Relaxed crystal structures

YP3O9 (Cc), relaxed in r2SCAN:
{"group": "Cc", "cell": {"a": 14.229, "b": 6.743, "c": 10.078, "beta": 127.59}, "sites": [["Y", "4a", 0, 0.2332, 0], ["P", "4a", 0.152, 0.4114, 0.8349], ["P", "4a", 0.2573, 0.0822, 0.7735], ["P", "4a", 0.3469, 0.3949, 0.6623], ["O", "4a", 0.068, 0.3181, 0.8579], ["O", "4a", 0.1026, 0.4898, 0.1725], ["O", "4a", 0.1363, 0.013, 0.6322], ["O", "4a", 0.2288, 0.4285, 0.4777], ["O", "4a", 0.2505, 0.2529, 0.8774], ["O", "4a", 0.3175, 0.1855, 0.7002], ["O", "4a", 0.3438, 0.0665, 0.3966], ["O", "4a", 0.3603, 0.4527, 0.2798], ["O", "4a", 0.4487, 0.3689, 0.6582]]}

NaY(PO4)F (C2/m), relaxed in r2SCAN:
{"group": "C2/m", "cell": {"a": 8.916, "b": 6.936, "c": 6.472, "beta": 105.99}, "sites": [["Na", "4g", 0, 0.205, 0], ["Y", "4i", 0.2172, 0, 0.6175], ["P", "4i", 0.346, 0, 0.2233], ["O", "4i", 0.2411, 0, 0.992], ["O", "4i", 0.4821, 0, 0.7744], ["O", "8j", 0.1938, 0.3243, 0.6544], ["F", "4i", 0.0192, 0, 0.3096]]}

KYP2O7 (Cmcm), relaxed in r2SCAN:
{"group": "Cmcm", "cell": {"a": 5.744, "b": 9.21, "c": 12.212}, "sites": [["K", "4c", 0, 0.3027, 0.25], ["Y", "4a", 0, 0, 0], ["P", "8f", 0, 0.3574, 0.6293], ["O", "4c", 0, 0.719, 0.25], ["O", "8f", 0, 0.2301, 0.552], ["O", "16h", 0.2197, 0.4486, 0.6242]]}

KYP2O7 (C2/c), relaxed in r2SCAN:
{"group": "C2/c", "cell": {"a": 5.736, "b": 9.226, "c": 12.203, "beta": 91.71}, "sites": [["K", "4e", 0, 0.3033, 0.25], ["Y", "4a", 0, 0, 0], ["P", "8f", 0.0104, 0.3571, 0.6292], ["O", "4e", 0, 0.7183, 0.25], ["O", "8f", -0.0026, 0.2296, 0.5523], ["O", "8f", 0.2409, 0.4379, 0.6283], ["O", "8f", 0.8018, 0.458, 0.6194]]}

YZn3P3 (P63/mmc), relaxed in r2SCAN:
{"group": "P6_3/mmc", "cell": {"a": 3.972, "c": 19.798}, "sites": [["Y", "2a", 0, 0, 0], ["Zn", "2c", "1/3", "2/3", 0.25], ["Zn", "4f", "1/3", "2/3", 0.629], ["P", "2d", "1/3", "2/3", 0.75], ["P", "4f", "1/3", "2/3", 0.0848]]}

YPS (Pnma), relaxed in r2SCAN:
{"group": "Pnma", "cell": {"a": 5.378, "b": 5.335, "c": 16.744}, "sites": [["Y", "4c", 0.0124, 0.25, 0.147], ["Y", "4c", 0.4855, 0.25, 0.8619], ["P", "8d", 0.2043, 0.5386, 0.9972], ["S", "4c", 0.0089, 0.25, 0.3162], ["S", "4c", 0.4867, 0.25, 0.6888]]}

TlYP2Se6 (P21), relaxed in r2SCAN:
{"group": "P2_1", "cell": {"a": 6.814, "b": 7.609, "c": 10.384, "beta": 91.44}, "sites": [["Tl", "2a", 0.1822, 0, 0.4937], ["Y", "2a", 0.2842, 0.7767, 0.998], ["P", "2a", 0.1836, 0.2887, 0.8259], ["P", "2a", 0.3092, 0.5069, 0.7075], ["Se", "2a", 0.0934, 0.6951, 0.2557], ["Se", "2a", 0.0994, 0.7181, 0.7325], ["Se", "2a", 0.1271, 0.4127, 0.0154], ["Se", "2a", 0.3483, 0.4129, 0.5163], ["Se", "2a", 0.4199, 0.0891, 0.8322], ["Se", "2a", 0.4326, 0.0856, 0.1694]]}

NaYP2O7 (P21), relaxed in r2SCAN:
{"group": "P2_1", "cell": {"a": 7.081, "b": 5.326, "c": 8.679, "beta": 110.75}, "sites": [["Na", "2a", 0.1647, 0, 0.0526], ["Y", "2a", 0.2069, 0.5043, 0.7518], ["P", "2a", 0.1262, 0.5266, 0.3141], ["P", "2a", 0.4498, 0.478, 0.1887], ["O", "2a", 0.0233, 0.7451, 0.2018], ["O", "2a", 0.035, 0.2798, 0.2326], ["O", "2a", 0.1264, 0.5599, 0.4865], ["O", "2a", 0.2872, 0.5614, 0.0288], ["O", "2a", 0.3581, 0.1304, 0.7675], ["O", "2a", 0.3599, 0.5322, 0.3321], ["O", "2a", 0.4888, 0.1965, 0.1903]]}

KYP2O7 (P21/m), relaxed in r2SCAN:
{"group": "P2_1/m", "cell": {"a": 7.041, "b": 5.681, "c": 8.92, "beta": 108.61}, "sites": [["K", "2e", 0.1955, 0.25, 0.0502], ["Y", "2e", 0.7947, 0.25, 0.2461], ["P", "2e", 0.5646, 0.25, 0.8239], ["P", "2e", 0.8785, 0.25, 0.6742], ["O", "2e", 0.6515, 0.25, 0.6776], ["O", "2e", 0.7443, 0.25, 0.975], ["O", "2e", 0.8597, 0.25, 0.5013], ["O", "4f", 0.0214, 0.5288, 0.239], ["O", "4f", 0.4421, 0.0268, 0.8074]]}

NaYP2O7 (P21/m), relaxed in r2SCAN:
{"group": "P2_1/m", "cell": {"a": 7.079, "b": 5.589, "c": 8.712, "beta": 109.48}, "sites": [["Na", "2e", 0.1435, 0.25, 0.0495], ["Y", "2e", 0.7921, 0.25, 0.2468], ["P", "2e", 0.5647, 0.25, 0.8158], ["P", "2e", 0.8873, 0.25, 0.6848], ["O", "2e", 0.6552, 0.25, 0.6684], ["O", "2e", 0.7439, 0.25, 0.9724], ["O", "2e", 0.8915, 0.25, 0.5133], ["O", "4f", 0.0183, 0.5262, 0.219], ["O", "4f", 0.4425, 0.0235, 0.7955]]}
